Relaxed structures from a DFT study of the aqueous cleavage of the In-P bond of In(OH)2(H2O)-PH2 (a cluster model of InP) by water; 3 further explicit waters, hydrolysis

They can include metastable forms and fragments. Learned potentials proposed many of the starting structures.

The reactants' complex (14 H, 1 In, 7 O and 1 P atoms, singlet), relaxed in B3LYP-D4 in a continuum of water:
23
pbc="F F F"
O -1.4 -1.378 -0.223
In -1.316 0.689 -0.603
O 2.327 -1.39 1.061
O 0.65 0.513 -1.703
P -2.954 2.041 -1.919
O -0.387 1.357 1.166
O 0.972 -2.127 -1.294
O -0.198 -1.175 2.239
O 2.146 1.366 0.389
H -2.262 -1.749 -0.467
H 2.457 -0.444 0.842
H 0.869 -0.462 -1.712
H 1.478 -1.387 1.564
H -3.637 0.887 -2.397
H -3.817 2.21 -0.801
H -0.824 2.145 1.521
H 1.247 1.511 0.805
H 0.054 -2.039 -0.928
H 1.544 -1.986 -0.503
H -0.704 -1.479 1.447
H -0.233 -0.198 2.108
H 2.651 2.183 0.515
H 1.336 0.911 -1.107

The products' complex (14 H, 1 In, 7 O and 1 P atoms, singlet), relaxed in B3LYP-D4 in a continuum of water:
23
pbc="F F F"
O -0.22 -1.829 0.54
In 1.437 -0.621 0.743
O 2.631 -0.875 -0.912
O 0.605 1.393 0.429
P -2.046 1.141 2.428
O -0.541 1.294 -1.903
O 2.204 -0.531 2.638
O -2.144 -0.696 -0.922
O 1.538 0.037 -3.169
H -0.561 -2.074 1.414
H 3.512 -0.499 -0.757
H -0.133 1.52 1.069
H 0.167 1.43 -0.491
H -3.321 1.176 1.811
H -2.156 -0.185 2.916
H -1.182 0.579 -1.661
H 0.155 0.84 -2.442
H 3.141 -0.283 2.597
H 1.976 -0.331 -2.348
H -2.463 -1.366 -1.544
H -2.447 1.775 3.631
H 1.298 -0.738 -3.699
H -1.449 -1.157 -0.368

An intermediate (14 H, 1 In, 7 O and 1 P atoms, singlet), relaxed in B3LYP-D4 in a continuum of water:
23
pbc="F F F"
O -1.921 -1.198 -1.019
In -0.072 -0.404 -0.466
O 0.826 1.303 -1.254
O -1.206 1.09 0.881
P 1.243 -2.156 -2.156
O -3.51 -0.357 0.941
O 2.091 2.541 0.76
O 0.723 -1.21 1.285
O 0.805 1.058 2.755
H -2.122 -0.984 -1.942
H 1.438 1.077 -1.97
H -2.082 0.691 1.111
H -0.68 1.18 1.713
H 0.96 -2.045 -3.532
H 2.652 -2.149 -2.186
H -3.051 -0.715 0.127
H -4.288 0.119 0.614
H 1.825 3.472 0.731
H 1.63 2.114 -0.019
H 0.997 -3.528 -1.954
H 1.528 -1.716 1.096
H 1.313 1.652 2.155
H 0.902 0.165 2.33
